Relaxed structures: Pbcn Rh2S3(100) on F-43m ZnTe(100)

1 cell of Rh2S3(100) on 2 of ZnTe(100), with [001] along [001]; the film is strained by +1.6% and −1.0% in the plane and −0.1% along its normal. The learned potential PET-MAD placed the film on the substrate, for up to three pairs of terminations. DFT then relaxed up to 6 Å on each side of the interface, with the rest of the substrate held and the rest of the film rigid, and the same atoms of each slab alone.

The interface (24 Rh, 36 S, 12 Te and 12 Zn atoms), relaxed in r2SCAN+rVV10:
84
Lattice="4.303 4.303 0 -4.303 4.303 0 0 0 56" pbc="T T F"
Zn -0.003 0.005 7.308
Te 0.002 2.439 7.355
Te 0.004 6.177 7.352
Zn -2.15 2.154 8.947
Zn -2.147 6.455 8.945
Te -2.165 4.304 10.482
Te 2.165 4.303 10.482
Zn 0 0 12.007
Zn 0 4.303 12.007
Te 0 2.151 13.528
Te 0 6.455 13.528
Zn -2.151 2.151 15.05
Zn 2.151 2.151 15.05
Te -2.151 4.303 16.571
Te 2.151 4.303 16.571
Zn 0 0 18.092
Zn 0 4.303 18.092
Te 0.009 2.144 19.592
Te -0.091 6.456 19.639
Zn 2.126 6.464 21.021
Zn 2.025 2.197 21.284
Te -1.962 4.227 22.618
Te 2.431 4.397 22.622
Zn 0.161 5.102 23.773
S 0.963 1.77 24.931
S -0.181 7.218 24.944
Rh 2 3.819 25.314
Rh -2.432 3.968 25.311
S 2.324 5.998 26.14
S -0.286 4.275 26.186
Rh 0.114 2.049 27.113
Rh 0.116 6.366 27.128
S 2.272 3.004 27.515
S -3.237 4.227 27.517
S -1.102 2.076 29.167
S 0.13 5.155 29.168
Rh 2.252 4.221 29.549
Rh -2.037 4.205 29.552
S 1.921 2.112 30.451
S 0.163 8.181 30.455
Rh -0.173 1.785 31.358
Rh -0.164 6.074 31.354
S -1.121 3.914 31.736
S 1.956 5.132 31.739
S 1.03 1.763 33.404
S -0.196 7.283 33.403
Rh -2.328 3.932 33.784
Rh 1.985 3.924 33.788
S -0.232 4.264 34.692
S 2.314 6.031 34.689
Rh 0.106 2.057 35.597
Rh 0.095 6.37 35.594
S 2.278 3.01 35.979
S -3.25 4.229 35.976
S -1.098 2.077 37.645
S 0.127 5.161 37.641
Rh -2.047 4.21 38.025
Rh 2.249 4.217 38.025
S 1.921 2.112 38.929
S 0.163 8.181 38.933
Rh -0.173 1.785 39.836
Rh -0.164 6.074 39.831
S -1.121 3.914 40.214
S 1.956 5.132 40.217
S 1.03 1.763 41.882
S -0.196 7.283 41.881
Rh -2.328 3.932 42.262
Rh 1.985 3.924 42.265
S -0.232 4.264 43.17
S 2.314 6.031 43.167
Rh 0.114 2.049 44.075
Rh 0.094 6.37 44.075
S 2.279 3.007 44.46
S -3.249 4.232 44.457
S -1.141 2.079 46.053
S 0.124 5.12 46.054
Rh -2.054 4.199 46.484
Rh 2.245 4.203 46.486
S 1.838 2.11 47.456
S 0.156 8.097 47.454
Rh -0.332 1.78 48.159
Rh -0.172 5.929 48.159
S -1.127 3.872 48.679
S 1.915 5.129 48.682

The strained slab of Pbcn Rh2S3(100) alone (24 Rh and 36 S atoms), relaxed in r2SCAN+rVV10:
60
Lattice="4.303 4.303 0 -4.303 4.303 0 0 0 38.4" pbc="T T F"
S 1.03 1.715 7.332
S -0.207 7.255 7.332
Rh 1.99 3.751 7.85
Rh -2.474 3.912 7.85
S -0.282 4.248 8.561
S 2.326 5.943 8.561
Rh 0.116 2.036 9.543
Rh 0.115 6.341 9.543
S 2.29 2.959 9.937
S -3.266 4.212 9.937
S -1.089 2.065 11.558
S 0.144 5.134 11.555
Rh -2.014 4.186 11.936
Rh 2.264 4.21 11.938
S 1.936 2.098 12.842
S 0.178 8.166 12.846
Rh -0.158 1.77 13.748
Rh -0.149 6.059 13.744
S -1.106 3.9 14.127
S 1.97 5.117 14.13
S 1.045 1.748 15.795
S -0.181 7.269 15.794
Rh -2.313 3.918 16.174
Rh 2 3.909 16.178
S -0.217 4.249 17.082
S 2.329 6.016 17.08
Rh 0.12 2.043 17.987
Rh 0.11 6.356 17.984
S 2.293 2.995 18.37
S -3.235 4.214 18.367
S -1.083 2.062 20.035
S 0.142 5.146 20.032
Rh -2.032 4.195 20.415
Rh 2.264 4.202 20.416
S 1.936 2.098 21.319
S 0.178 8.166 21.323
Rh -0.158 1.77 22.226
Rh -0.149 6.059 22.222
S -1.106 3.9 22.604
S 1.97 5.117 22.607
S 1.045 1.748 24.272
S -0.181 7.269 24.271
Rh -2.313 3.918 24.652
Rh 2 3.909 24.656
S -0.217 4.249 25.56
S 2.329 6.016 25.557
Rh 0.129 2.034 26.466
Rh 0.109 6.355 26.465
S -3.235 4.217 26.848
S 2.294 2.992 26.85
S -1.126 2.064 28.443
S 0.139 5.105 28.444
Rh -2.039 4.184 28.874
Rh 2.26 4.188 28.877
S 1.853 2.095 29.846
S 0.171 8.082 29.845
Rh -0.317 1.766 30.549
Rh -0.157 5.914 30.549
S -1.112 3.857 31.07
S 1.93 5.114 31.073

The interface (24 Rh, 36 S, 12 Te and 12 Zn atoms), relaxed in r2SCAN+rVV10:
84
Lattice="4.303 4.303 0 -4.303 4.303 0 0 0 57.6" pbc="T T F"
Te 0.006 6.438 7.267
Zn -1.569 6.461 9.194
Zn 1.576 6.464 9.199
Te -2.152 4.312 10.59
Te 2.153 4.307 10.588
Zn 0 0.021 12.128
Zn 0.001 4.281 12.126
Te 0 2.151 13.64
Te 0 6.455 13.64
Zn -2.151 2.151 15.161
Zn 2.151 2.151 15.161
Te -2.151 4.303 16.682
Te 2.151 4.303 16.682
Zn 0 0 18.204
Zn 0 4.303 18.204
Te 0 2.151 19.725
Te 0 6.455 19.725
Zn 2.119 2.204 21.244
Zn -2.121 2.139 21.252
Te -2.239 4.319 22.723
Te 2.244 4.309 22.809
Zn -0.032 4.649 24.082
Zn 0.097 8.241 24.54
Te -0.031 2.301 25.16
S -0.021 6.202 25.743
S -2.868 4.323 26.655
Rh -2.036 2.183 27.046
Rh 2.096 2.185 26.951
S 2.575 4.288 27.8
S 0.025 2.533 28.011
Rh -3.893 4.621 28.794
Rh 0.475 4.694 28.881
S -1.64 5.646 29.154
S 1.337 6.817 29.188
S 0.424 3.461 30.821
S 3.5 4.697 30.82
Rh -1.732 2.529 31.205
Rh -1.751 6.847 31.204
S -2.085 4.749 32.107
S 0.461 6.515 32.111
Rh -4.179 4.422 33.014
Rh 0.133 4.408 33.01
S -0.823 2.248 33.392
S 2.253 3.466 33.395
S -2.975 4.4 35.06
S 0.102 5.618 35.059
Rh -2.031 2.267 35.44
Rh -2.021 6.561 35.444
S 0.065 2.598 36.348
S 2.611 4.365 36.345
Rh 0.392 4.705 37.25
Rh -3.9 4.694 37.252
S -1.727 5.647 37.635
S 1.35 6.866 37.632
S 0.425 3.495 39.297
S 3.503 4.714 39.3
Rh -1.749 2.544 39.681
Rh 2.547 2.551 39.681
S -2.085 4.749 40.585
S 0.461 6.515 40.588
Rh -4.179 4.422 41.491
Rh 0.133 4.408 41.487
S -0.823 2.248 41.869
S 2.253 3.466 41.873
S -2.975 4.4 43.538
S 0.102 5.618 43.536
Rh -2.031 2.267 43.917
Rh -2.021 6.561 43.921
S 0.065 2.598 44.825
S 2.611 4.365 44.822
Rh -3.891 4.686 45.731
Rh 0.392 4.704 45.73
S -1.727 5.644 46.116
S 1.351 6.869 46.113
S 0.422 3.454 47.709
S 3.459 4.716 47.709
Rh -1.757 2.533 48.14
Rh -1.76 6.84 48.142
S -2.168 4.747 49.112
S 0.453 6.431 49.11
Rh -0.034 0.115 49.815
Rh 0.126 4.263 49.815
S -0.83 2.206 50.335
S 2.213 3.463 50.338
